Relaxed surfaces of CuBe2 (Fd-3m)

Miller indices refer to the conventional cell with roughly a = 5.9 Å. A slab's termination, or an adsorbate's site, needn't be the most stable one. Unless it was free, the lattice is the bulk crystal's, which may come from another functional.

A (110) slab with Cl added as an adsorbate (Be40ClCu20), relaxed in r2SCAN with the first 32 atoms held:
61
Lattice="4.2161 5.9624 0 -4.2161 5.9624 0 0 0 23.6261" pbc="T T F"
Be -2.108 2.981 5.949
Be 0 2.981 5.949
Be 2.108 2.981 5.949
Be 0 8.944 5.949
Cu -1.054 5.146 6.03
Cu 3.162 5.146 6.03
Cu -3.162 6.779 6.03
Cu 1.054 6.779 6.03
Be -3.162 4.562 6.774
Be 1.054 4.562 6.774
Be -1.054 7.362 6.774
Be 3.162 7.362 6.774
Be 0 0 7.964
Cu 1.054 2.287 7.993
Cu -1.054 3.675 7.993
Be -2.108 5.962 7.964
Be 0 5.962 7.964
Be 2.108 5.962 7.964
Cu 1.054 8.25 7.993
Cu -1.054 9.637 7.993
Be -1.054 1.491 8.982
Be -3.162 4.472 8.982
Be 1.054 4.472 8.982
Be -1.054 7.453 8.982
Be -2.108 2.981 10.036
Be 0 2.981 10.036
Be 2.108 2.981 10.036
Cu -1.054 5.217 10.036
Cu 3.162 5.217 10.036
Cu -3.162 6.708 10.036
Cu 1.054 6.708 10.036
Be 0 8.944 10.036
Be -1.054 1.529 11.127
Be 1.053 4.47 11.074
Be -1.053 7.455 11.074
Be 1.054 10.396 11.127
Be 0 0 12.118
Cu 1.05 2.267 12.087
Be -2.096 5.952 12.124
Be 2.096 5.973 12.124
Cu -1.05 9.657 12.087
Cu -1.061 3.716 12.162
Be 0 5.962 12.158
Cu 1.061 8.209 12.162
Be 1.044 4.417 13.151
Be -1.044 7.508 13.151
Be -3.168 4.498 13.296
Be 3.168 7.427 13.296
Cu 3.109 5.122 14.075
Cu -3.109 6.803 14.075
Cu -1.073 5.131 14.237
Cu 1.073 6.794 14.237
Be 0.006 2.976 14.337
Be 2.108 2.981 14.319
Be -0.006 8.949 14.337
Be -2.108 2.981 14.43
Be 1.001 4.837 15.162
Be -1.001 7.087 15.162
Be -3.329 5.02 15.37
Be 3.329 6.905 15.37
Cl 0 0 17.015

A (110) slab with Cl added as an adsorbate (Be40ClCu20), relaxed in r2SCAN with the first 32 atoms held:
61
Lattice="4.2161 5.9624 0 -4.2161 5.9624 0 0 0 23.6261" pbc="T T F"
Be -2.108 2.981 5.949
Be 0 2.981 5.949
Be 2.108 2.981 5.949
Be 0 8.944 5.949
Cu -1.054 5.146 6.03
Cu 3.162 5.146 6.03
Cu -3.162 6.779 6.03
Cu 1.054 6.779 6.03
Be -3.162 4.562 6.774
Be 1.054 4.562 6.774
Be -1.054 7.362 6.774
Be 3.162 7.362 6.774
Be 0 0 7.964
Cu 1.054 2.287 7.993
Cu -1.054 3.675 7.993
Be -2.108 5.962 7.964
Be 0 5.962 7.964
Be 2.108 5.962 7.964
Cu 1.054 8.25 7.993
Cu -1.054 9.637 7.993
Be -1.054 1.491 8.982
Be -3.162 4.472 8.982
Be 1.054 4.472 8.982
Be -1.054 7.453 8.982
Be -2.108 2.981 10.036
Be 0 2.981 10.036
Be 2.108 2.981 10.036
Cu -1.054 5.217 10.036
Cu 3.162 5.217 10.036
Cu -3.162 6.708 10.036
Cu 1.054 6.708 10.036
Be 0 8.944 10.036
Be -1.05 1.501 11.083
Be 1.054 4.465 11.08
Be -1.058 7.463 11.083
Be 1.054 10.401 11.133
Cu 1.054 2.251 12.122
Cu -1.054 3.715 12.12
Be -2.108 5.96 12.145
Be 0.002 5.966 12.143
Be 2.107 5.966 12.143
Cu 1.054 8.212 12.125
Cu -1.054 9.678 12.12
Be 0 11.923 12.145
Be -1.037 1.529 13.173
Be 1.054 4.422 13.171
Be -1.071 7.491 13.173
Be -3.162 4.514 13.331
Cu -1.033 5.139 14.171
Cu 3.141 5.139 14.171
Cu -3.162 6.783 14.191
Cu 1.054 6.808 14.196
Be -2.103 2.975 14.303
Be -0.001 2.98 14.341
Be -2.107 8.943 14.341
Be -0.005 8.937 14.303
Be 1.054 4.878 15.184
Be -1.025 7.064 15.179
Be 3.133 7.064 15.179
Be -3.162 4.877 15.482
Cl -3.162 4.578 17.335
